Relaxed surfaces of Pd4SiSb (Pnma)

Miller indices refer to the conventional cell with roughly a = 6.8 Å, b = 3.5 Å, c = 16.1 Å. A slab's termination, or an adsorbate's site, needn't be the most stable one. Unless it was free, the lattice is the bulk crystal's, which may come from another functional.

A (114) slab (64 Pd, 16 Sb and 16 Si atoms), relaxed in r2SCAN:
96
Lattice="7.6199 0 0 -1.1415 20.3698 0 0 0 23.0562" pbc="T T F"
Sb 5.934 7.165 7.178
Sb 2.887 9.783 7.154
Pd 6.192 16.622 7.394
Si 4.771 14.775 7.478
Si 4.295 2.32 7.607
Pd 5.8 4.284 7.628
Pd 0.24 9.211 7.608
Pd 1.945 1.597 7.793
Pd 1.414 11.801 7.792
Pd 4.525 12.303 7.783
Pd 2.464 14.341 7.79
Pd 0.455 19.156 7.881
Pd 2.844 4.184 7.993
Pd 0.479 5.939 7.984
Pd 3.351 7.161 7.986
Sb 5.436 19.097 7.977
Sb 1.016 16.529 8.065
Pd 3.111 20.314 8.055
Pd -0.726 13.907 8.235
Pd 3.623 16.964 8.21
Si 0.487 3.565 8.312
Si 6.778 11.389 8.413
Pd 6.517 1.659 8.517
Pd 5.159 9.505 8.469
Si 2.914 12.711 9.489
Sb 1.355 7.803 9.624
Si 2.563 0.241 9.679
Sb 4.31 5.36 9.765
Pd 4.441 14.592 9.869
Pd 6.216 7.287 9.977
Pd 4.123 2.203 10.073
Pd 2.86 10.313 10.138
Pd 6.517 17.166 10.215
Pd 1.56 18.226 10.222
Pd -0.934 20.016 10.191
Pd 1.141 2.267 10.326
Pd 6.522 4.01 10.31
Pd -0.156 9.835 10.293
Pd 0.649 12.441 10.332
Pd 1.64 5.101 10.378
Pd 5.324 11.824 10.452
Pd 1.758 15.196 10.48
Sb 3.84 17.093 10.836
Si 5.122 9.435 10.927
Sb -0.8 14.534 10.923
Pd 3.901 20.017 10.948
Si 6.479 1.66 11.004
Pd 3.504 7.56 11.147
Pd 2.974 12.809 11.909
Pd 2.578 0.353 12.108
Sb 7.279 5.836 12.133
Si 1.357 10.934 12.129
Si -0.001 18.71 12.053
Sb 2.639 3.277 12.22
Pd 4.72 5.174 12.576
Pd 1.154 8.546 12.604
Pd 5.83 7.929 12.724
Pd 4.839 15.269 12.678
Pd -0.044 16.36 12.746
Pd 5.338 18.103 12.731
Pd 4.918 2.144 12.834
Pd -0.038 3.204 12.841
Pd 6.635 10.535 12.764
Pd 7.412 0.353 12.866
Pd 3.618 10.057 12.919
Pd 2.356 18.167 12.984
Pd 0.262 13.083 13.079
Pd 2.037 5.778 13.187
Sb 2.169 15.01 13.291
Sb 5.124 12.567 13.433
Si 3.915 20.128 13.377
Si 3.565 7.659 13.568
Pd -0.038 18.71 14.539
Si -0.299 8.981 14.643
Pd 1.32 10.865 14.587
Si 5.992 16.804 14.744
Pd 2.856 3.406 14.846
Pd 7.204 6.463 14.821
Pd 3.367 0.056 15.001
Sb 5.463 3.841 14.991
Sb 1.042 1.272 15.079
Pd 3.128 13.209 15.07
Pd 6 14.43 15.072
Pd 3.634 16.186 15.063
Pd 6.024 1.214 15.175
Pd 4.015 6.029 15.266
Pd 1.954 8.067 15.273
Pd 5.065 8.569 15.264
Pd 4.534 18.773 15.263
Pd 6.239 11.159 15.449
Pd 0.678 16.086 15.428
Si 2.184 18.05 15.449
Si 1.707 5.595 15.579
Pd 0.287 3.748 15.662
Sb 3.592 10.587 15.902
Sb 0.544 13.205 15.879

A (114) slab with H added as an adsorbate (1 H, 64 Pd, 16 Sb and 16 Si atoms), relaxed in r2SCAN with the first 48 atoms held:
97
Lattice="7.6199 0 0 -1.1415 20.3698 0 0 0 23.0562" pbc="T T F"
Sb 5.934 7.165 5.928
Sb 2.887 9.783 5.904
Pd 6.192 16.622 6.144
Si 4.771 14.775 6.228
Si 4.295 2.32 6.357
Pd 5.8 4.284 6.378
Pd 0.24 9.211 6.358
Pd 1.945 1.597 6.543
Pd 1.414 11.801 6.542
Pd 4.525 12.303 6.533
Pd 2.464 14.341 6.54
Pd 0.455 19.156 6.631
Pd 2.844 4.184 6.743
Pd 0.479 5.939 6.734
Pd 3.351 7.161 6.736
Sb 5.436 19.097 6.727
Sb 1.016 16.529 6.815
Pd 3.111 20.314 6.805
Pd -0.726 13.907 6.985
Pd 3.623 16.964 6.96
Si 0.487 3.565 7.062
Pd 5.159 9.505 7.219
Si 6.778 11.389 7.163
Pd 6.517 1.659 7.267
Si 2.914 12.711 8.239
Si 2.563 0.241 8.429
Sb 1.355 7.803 8.374
Sb 4.31 5.36 8.515
Pd 4.441 14.592 8.619
Pd 6.216 7.287 8.727
Pd 4.123 2.203 8.823
Pd 2.86 10.313 8.888
Pd -0.934 20.016 8.941
Pd -0.156 9.835 9.043
Pd 6.517 17.166 8.965
Pd 1.56 18.226 8.972
Pd 1.141 2.267 9.076
Pd 6.522 4.01 9.06
Pd 1.64 5.101 9.128
Pd 0.649 12.441 9.082
Pd 5.324 11.824 9.202
Pd 1.758 15.196 9.23
Sb 3.84 17.093 9.586
Si 5.122 9.435 9.677
Sb -0.8 14.534 9.673
Pd 3.901 20.017 9.698
Si 6.479 1.66 9.754
Pd 3.504 7.56 9.897
Pd 2.97 12.805 10.657
Si -0.023 18.712 10.797
Pd 2.586 0.35 10.886
Sb 7.278 5.832 10.883
Si 1.354 10.928 10.878
Sb 2.644 3.277 10.965
Pd 4.72 5.183 11.327
Pd 1.151 8.54 11.347
Pd 4.829 15.258 11.414
Pd 5.829 7.926 11.475
Pd 6.631 10.53 11.514
Pd -0.058 16.372 11.5
Pd 5.307 18.107 11.539
Pd 7.402 0.359 11.599
Pd 4.935 2.16 11.571
Pd -0.031 3.205 11.594
Pd 3.613 10.05 11.669
Pd 2.352 18.178 11.741
Pd 0.253 13.076 11.825
Pd 2.033 5.774 11.938
Sb 2.153 15 12.032
Si 3.886 20.134 12.128
Sb 5.118 12.561 12.179
Si 3.564 7.652 12.319
Pd 1.314 10.861 13.336
Pd -0.03 18.732 13.295
Si -0.302 8.97 13.391
Si 5.986 16.813 13.523
Pd 2.85 3.397 13.589
Pd 7.191 6.437 13.574
Sb 5.463 3.843 13.745
Sb 1.048 1.23 13.825
Pd 3.129 13.211 13.818
Pd 5.984 14.427 13.818
Pd 3.635 16.208 13.773
Pd 3.407 0.029 13.905
Pd 6.007 1.187 13.94
Pd 4.002 6.019 14.021
Pd 1.94 8.053 14.015
Pd 5.064 8.557 14.016
Pd 4.515 18.793 14.106
Pd 6.233 11.155 14.196
Pd 0.651 16.074 14.188
Si 2.155 18.008 14.196
Si 1.695 5.576 14.328
Pd 0.287 3.719 14.414
Sb 3.587 10.579 14.64
Sb 0.539 13.205 14.62
H 5.021 0.042 14.932

A (114) slab with H added as an adsorbate (1 H, 64 Pd, 16 Sb and 16 Si atoms), relaxed in r2SCAN with the first 48 atoms held:
97
Lattice="7.6199 0 0 -1.1415 20.3698 0 0 0 23.0562" pbc="T T F"
Sb 5.934 7.165 5.928
Sb 2.887 9.783 5.904
Pd 6.192 16.622 6.144
Si 4.771 14.775 6.228
Si 4.295 2.32 6.357
Pd 5.8 4.284 6.378
Pd 0.24 9.211 6.358
Pd 1.945 1.597 6.543
Pd 1.414 11.801 6.542
Pd 4.525 12.303 6.533
Pd 2.464 14.341 6.54
Pd 0.455 19.156 6.631
Pd 2.844 4.184 6.743
Pd 0.479 5.939 6.734
Pd 3.351 7.161 6.736
Sb 5.436 19.097 6.727
Sb 1.016 16.529 6.815
Pd 3.111 20.314 6.805
Pd -0.726 13.907 6.985
Pd 3.623 16.964 6.96
Si 0.487 3.565 7.062
Pd 5.159 9.505 7.219
Si 6.778 11.389 7.163
Pd 6.517 1.659 7.267
Si 2.914 12.711 8.239
Si 2.563 0.241 8.429
Sb 1.355 7.803 8.374
Sb 4.31 5.36 8.515
Pd 4.441 14.592 8.619
Pd 6.216 7.287 8.727
Pd 4.123 2.203 8.823
Pd 2.86 10.313 8.888
Pd -0.934 20.016 8.941
Pd -0.156 9.835 9.043
Pd 6.517 17.166 8.965
Pd 1.56 18.226 8.972
Pd 1.141 2.267 9.076
Pd 6.522 4.01 9.06
Pd 1.64 5.101 9.128
Pd 0.649 12.441 9.082
Pd 5.324 11.824 9.202
Pd 1.758 15.196 9.23
Sb 3.84 17.093 9.586
Si 5.122 9.435 9.677
Sb -0.8 14.534 9.673
Pd 3.901 20.017 9.698
Si 6.479 1.66 9.754
Pd 3.504 7.56 9.897
Pd 2.975 12.805 10.663
Si -0.001 18.703 10.802
Pd 2.574 0.344 10.853
Sb 7.272 5.839 10.886
Si 1.363 10.928 10.873
Sb 2.622 3.269 10.973
Pd 4.69 5.163 11.283
Pd 1.159 8.545 11.379
Pd 4.833 15.261 11.424
Pd 5.829 7.932 11.466
Pd 6.645 10.533 11.517
Pd -0.047 16.355 11.504
Pd 5.339 18.096 11.487
Pd 7.422 0.354 11.612
Pd 4.905 2.116 11.584
Pd -0.061 3.206 11.604
Pd 3.642 10.046 11.686
Pd 2.359 18.16 11.732
Pd 0.265 13.092 11.825
Pd 2.011 5.789 11.979
Sb 2.17 15.013 12.05
Si 3.933 20.109 12.129
Sb 5.139 12.58 12.165
Si 3.565 7.661 12.312
Pd 1.373 10.922 13.335
Pd -0.026 18.721 13.287
Si -0.229 9.057 13.417
Si 6.005 16.814 13.514
Pd 2.875 3.457 13.593
Pd 3.384 0.065 13.743
Sb 5.483 3.779 13.722
Pd 7.223 6.565 13.68
Sb 1.071 1.307 13.814
Pd 3.18 13.24 13.832
Pd 6.02 14.436 13.815
Pd 3.646 16.196 13.81
Pd 6.059 1.191 13.926
Pd 4.091 6.033 14.002
Pd 2.016 8.111 14.045
Pd 5.136 8.595 14.048
Pd 4.549 18.774 14.027
Pd 6.281 11.205 14.195
Pd 0.688 16.103 14.191
Si 2.195 18.063 14.2
Pd 0.308 3.794 14.407
Si 1.752 5.637 14.364
H 5.633 6.934 14.593
Sb 3.641 10.628 14.65
Sb 0.582 13.247 14.633

A (114) slab with H added as an adsorbate (1 H, 64 Pd, 16 Sb and 16 Si atoms), relaxed in r2SCAN with the first 48 atoms held:
97
Lattice="7.6199 0 0 -1.1415 20.3698 0 0 0 23.0562" pbc="T T F"
Sb 5.934 7.165 5.928
Sb 2.887 9.783 5.904
Pd 6.192 16.622 6.144
Si 4.771 14.775 6.228
Si 4.295 2.32 6.357
Pd 5.8 4.284 6.378
Pd 0.24 9.211 6.358
Pd 1.945 1.597 6.543
Pd 1.414 11.801 6.542
Pd 4.525 12.303 6.533
Pd 2.464 14.341 6.54
Pd 0.455 19.156 6.631
Pd 2.844 4.184 6.743
Pd 0.479 5.939 6.734
Pd 3.351 7.161 6.736
Sb 5.436 19.097 6.727
Sb 1.016 16.529 6.815
Pd 3.111 20.314 6.805
Pd -0.726 13.907 6.985
Pd 3.623 16.964 6.96
Si 0.487 3.565 7.062
Pd 5.159 9.505 7.219
Si 6.778 11.389 7.163
Pd 6.517 1.659 7.267
Si 2.914 12.711 8.239
Si 2.563 0.241 8.429
Sb 1.355 7.803 8.374
Sb 4.31 5.36 8.515
Pd 4.441 14.592 8.619
Pd 6.216 7.287 8.727
Pd 4.123 2.203 8.823
Pd 2.86 10.313 8.888
Pd -0.934 20.016 8.941
Pd -0.156 9.835 9.043
Pd 6.517 17.166 8.965
Pd 1.56 18.226 8.972
Pd 1.141 2.267 9.076
Pd 6.522 4.01 9.06
Pd 1.64 5.101 9.128
Pd 0.649 12.441 9.082
Pd 5.324 11.824 9.202
Pd 1.758 15.196 9.23
Sb 3.84 17.093 9.586
Si 5.122 9.435 9.677
Sb -0.8 14.534 9.673
Pd 3.901 20.017 9.698
Si 6.479 1.66 9.754
Pd 3.504 7.56 9.897
Pd 2.975 12.799 10.653
Pd 2.581 0.378 10.842
Si 0.014 18.73 10.806
Sb 7.277 5.843 10.878
Si 1.346 10.932 10.88
Sb 2.629 3.275 10.974
Pd 4.719 5.169 11.32
Pd 1.148 8.543 11.36
Pd 4.862 15.268 11.436
Pd 5.817 7.924 11.48
Pd 6.625 10.528 11.516
Pd -0.026 16.383 11.467
Pd 5.356 18.114 11.453
Pd 7.423 0.361 11.614
Pd 4.917 2.16 11.58
Pd -0.044 3.212 11.603
Pd 3.608 10.057 11.67
Pd 0.25 13.082 11.835
Pd 2.375 18.206 11.777
Pd 2.03 5.774 11.938
Sb 2.173 14.995 12.02
Si 3.925 20.146 12.11
Sb 5.118 12.561 12.189
Si 3.546 7.669 12.319
Pd 1.302 10.86 13.339
Pd -0.051 18.698 13.294
Si -0.315 8.974 13.401
Si 5.961 16.787 13.452
Pd 2.853 3.386 13.6
Pd 7.189 6.452 13.577
Pd 3.372 0.085 13.717
Sb 5.464 3.853 13.738
Pd 3.108 13.195 13.812
Pd 3.588 16.215 13.795
Pd 6.022 1.224 13.912
Sb 1.032 1.255 13.854
Pd 5.934 14.421 13.866
Pd 4.001 6.025 14.009
Pd 1.935 8.059 14.029
Pd 5.05 8.562 14.02
Pd 4.53 18.786 13.977
Pd 0.642 16.033 14.116
Pd 6.22 11.153 14.204
Si 1.696 5.587 14.327
Pd 0.284 3.738 14.429
Si 2.132 18.063 14.396
Sb 0.515 13.204 14.626
Sb 3.571 10.579 14.657
H 2.05 18.322 15.881

A (114) slab with S added as an adsorbate (64 Pd, 1 S, 16 Sb and 16 Si atoms), relaxed in r2SCAN with the first 48 atoms held:
97
Lattice="7.6199 0 0 -1.1415 20.3698 0 0 0 23.0562" pbc="T T F"
Sb 5.934 7.165 5.928
Sb 2.887 9.783 5.904
Pd 6.192 16.622 6.144
Si 4.771 14.775 6.228
Si 4.295 2.32 6.357
Pd 5.8 4.284 6.378
Pd 0.24 9.211 6.358
Pd 1.945 1.597 6.543
Pd 1.414 11.801 6.542
Pd 4.525 12.303 6.533
Pd 2.464 14.341 6.54
Pd 0.455 19.156 6.631
Pd 2.844 4.184 6.743
Pd 0.479 5.939 6.734
Pd 3.351 7.161 6.736
Sb 5.436 19.097 6.727
Sb 1.016 16.529 6.815
Pd 3.111 20.314 6.805
Pd -0.726 13.907 6.985
Pd 3.623 16.964 6.96
Si 0.487 3.565 7.062
Pd 5.159 9.505 7.219
Si 6.778 11.389 7.163
Pd 6.517 1.659 7.267
Si 2.914 12.711 8.239
Si 2.563 0.241 8.429
Sb 1.355 7.803 8.374
Sb 4.31 5.36 8.515
Pd 4.441 14.592 8.619
Pd 6.216 7.287 8.727
Pd 4.123 2.203 8.823
Pd 2.86 10.313 8.888
Pd -0.934 20.016 8.941
Pd -0.156 9.835 9.043
Pd 6.517 17.166 8.965
Pd 1.56 18.226 8.972
Pd 1.141 2.267 9.076
Pd 6.522 4.01 9.06
Pd 1.64 5.101 9.128
Pd 0.649 12.441 9.082
Pd 5.324 11.824 9.202
Pd 1.758 15.196 9.23
Sb 3.84 17.093 9.586
Si 5.122 9.435 9.677
Sb -0.8 14.534 9.673
Pd 3.901 20.017 9.698
Si 6.479 1.66 9.754
Pd 3.504 7.56 9.897
Pd 2.967 12.809 10.659
Si 0.022 18.723 10.8
Pd 2.6 0.356 10.892
Sb 7.281 5.839 10.88
Si 1.343 10.931 10.88
Sb 2.662 3.286 10.952
Pd 4.735 5.163 11.339
Pd 1.148 8.539 11.352
Pd 5.821 7.922 11.477
Pd 6.622 10.527 11.515
Pd 4.834 15.289 11.468
Pd -0.043 16.367 11.453
Pd 5.343 18.119 11.465
Pd 7.431 0.353 11.608
Pd 4.936 2.14 11.606
Pd -0.018 3.202 11.583
Pd 3.606 10.054 11.672
Pd 0.238 13.077 11.843
Pd 2.361 18.166 11.803
Pd 2.039 5.774 11.932
Sb 2.156 15.006 12.027
Si 3.918 20.107 12.098
Sb 5.09 12.536 12.198
Si 3.559 7.653 12.319
Pd 1.305 10.856 13.335
Pd -0.083 18.657 13.298
Si -0.31 8.967 13.394
Si 5.954 16.719 13.423
Pd 2.865 3.416 13.584
Pd 7.2 6.456 13.572
Pd 3.392 0.079 13.751
Sb 1.077 1.305 13.768
Sb 5.468 3.817 13.77
Pd 3.075 13.205 13.824
Pd 6.059 1.169 13.924
Pd 5.9 14.359 13.881
Pd 3.576 16.148 13.858
Pd 4.022 6.017 14.014
Pd 1.948 8.06 14.02
Pd 5.056 8.551 14.021
Pd 4.584 18.712 14.005
Pd 6.223 11.131 14.207
Pd 0.578 15.96 14.166
Si 1.714 5.602 14.329
Si 2.006 17.909 14.291
Pd 0.298 3.756 14.407
Sb 3.577 10.575 14.649
Sb 0.49 13.157 14.656
S 2.971 19.128 15.749

A (114) slab with S added as an adsorbate (64 Pd, 1 S, 16 Sb and 16 Si atoms), relaxed in r2SCAN with the first 48 atoms held:
97
Lattice="7.6199 0 0 -1.1415 20.3698 0 0 0 23.0562" pbc="T T F"
Sb 5.934 7.165 5.928
Sb 2.887 9.783 5.904
Pd 6.192 16.622 6.144
Si 4.771 14.775 6.228
Si 4.295 2.32 6.357
Pd 5.8 4.284 6.378
Pd 0.24 9.211 6.358
Pd 1.945 1.597 6.543
Pd 1.414 11.801 6.542
Pd 4.525 12.303 6.533
Pd 2.464 14.341 6.54
Pd 0.455 19.156 6.631
Pd 2.844 4.184 6.743
Pd 0.479 5.939 6.734
Pd 3.351 7.161 6.736
Sb 5.436 19.097 6.727
Sb 1.016 16.529 6.815
Pd 3.111 20.314 6.805
Pd -0.726 13.907 6.985
Pd 3.623 16.964 6.96
Si 0.487 3.565 7.062
Pd 5.159 9.505 7.219
Si 6.778 11.389 7.163
Pd 6.517 1.659 7.267
Si 2.914 12.711 8.239
Si 2.563 0.241 8.429
Sb 1.355 7.803 8.374
Sb 4.31 5.36 8.515
Pd 4.441 14.592 8.619
Pd 6.216 7.287 8.727
Pd 4.123 2.203 8.823
Pd 2.86 10.313 8.888
Pd -0.934 20.016 8.941
Pd -0.156 9.835 9.043
Pd 6.517 17.166 8.965
Pd 1.56 18.226 8.972
Pd 1.141 2.267 9.076
Pd 6.522 4.01 9.06
Pd 1.64 5.101 9.128
Pd 0.649 12.441 9.082
Pd 5.324 11.824 9.202
Pd 1.758 15.196 9.23
Sb 3.84 17.093 9.586
Si 5.122 9.435 9.677
Sb -0.8 14.534 9.673
Pd 3.901 20.017 9.698
Si 6.479 1.66 9.754
Pd 3.504 7.56 9.897
Pd 2.966 12.81 10.66
Si -0.022 18.703 10.788
Pd 2.594 0.34 10.928
Sb 7.276 5.829 10.881
Si 1.351 10.93 10.88
Sb 2.663 3.28 10.951
Pd 4.72 5.188 11.345
Pd 1.153 8.541 11.347
Pd 4.824 15.261 11.443
Pd 5.825 7.924 11.478
Pd 6.628 10.527 11.515
Pd -0.06 16.363 11.488
Pd 5.304 18.105 11.535
Pd 7.39 0.361 11.606
Pd 4.953 2.156 11.608
Pd -0.016 3.189 11.598
Pd 3.61 10.052 11.673
Pd 0.248 13.074 11.832
Pd 2.359 18.161 11.752
Pd 2.025 5.774 11.941
Sb 2.153 15.003 12.043
Si 3.874 20.118 12.118
Sb 5.105 12.547 12.185
Si 3.556 7.652 12.321
Pd 1.311 10.857 13.338
Pd -0.032 18.706 13.272
Si -0.31 8.965 13.39
Si 5.974 16.767 13.491
Pd 2.851 3.427 13.571
Pd 7.176 6.43 13.583
Sb 5.466 3.859 13.744
Sb 1.082 1.25 13.762
Pd 3.115 13.211 13.83
Pd 5.961 14.389 13.843
Pd 3.628 16.167 13.841
Pd 2.263 20.346 13.938
Pd 6.026 1.179 13.994
Pd 3.992 6.026 14.037
Pd 1.925 8.052 14.016
Pd 5.055 8.555 14.018
Pd 4.572 18.753 14.096
Pd 6.23 11.143 14.2
Pd 0.623 16.035 14.183
Si 2.127 17.951 14.181
Si 1.685 5.592 14.335
Pd 0.293 3.724 14.409
Sb 0.525 13.177 14.637
Sb 3.583 10.58 14.651
S 3.897 20.348 15.733
